Relaxed crystal structures

MnFe2 (I4/mmm), relaxed in r2SCAN:
{"group": "I4/mmm", "cell": {"a": 2.94, "c": 8.5}, "sites": [["Mn", "2a", 0, 0, 0], ["Fe", "4e", 0, 0, 0.3272]]}

MnFeC (P63mc), relaxed in PBEsol:
{"group": "P6_3mc", "cell": {"a": 2.583, "c": 8.818}, "sites": [["Mn", "2b", "1/3", "2/3", 0.609], ["Fe", "2b", "1/3", "2/3", 0.8905], ["C", "2b", "1/3", "2/3", 0.2499]]}

MnFeB (P63mc), relaxed in PBEsol:
{"group": "P6_3mc", "cell": {"a": 2.557, "c": 9.296}, "sites": [["Mn", "2b", "1/3", "2/3", 0.6013], ["Fe", "2b", "1/3", "2/3", 0.8989], ["B", "2b", "1/3", "2/3", 0.2539]]}

Mn5Fe3C4 (Amm2), relaxed in r2SCAN:
{"group": "Amm2", "cell": {"a": 9.221, "b": 5.361, "c": 9.411}, "sites": [["Mn", "8f", 0.1348, 0.2497, 0.25], ["Mn", "8f", 0.3657, 0.2502, 0.4], ["Mn", "4c", 0.3642, 0, 0.6497], ["Fe", "4c", 0.1346, 0, -0.0003], ["Fe", "4c", 0.1331, 0, 0.499], ["Fe", "4c", 0.3655, 0, 0.1492], ["C", "2a", 0, 0, 0.1709], ["C", "2a", 0, 0, 0.668], ["C", "4d", 0, 0.249, 0.4155], ["C", "2b", 0.5, 0, -0.0193], ["C", "2b", 0.5, 0, 0.478], ["C", "4e", 0.5, 0.2484, 0.2336]]}
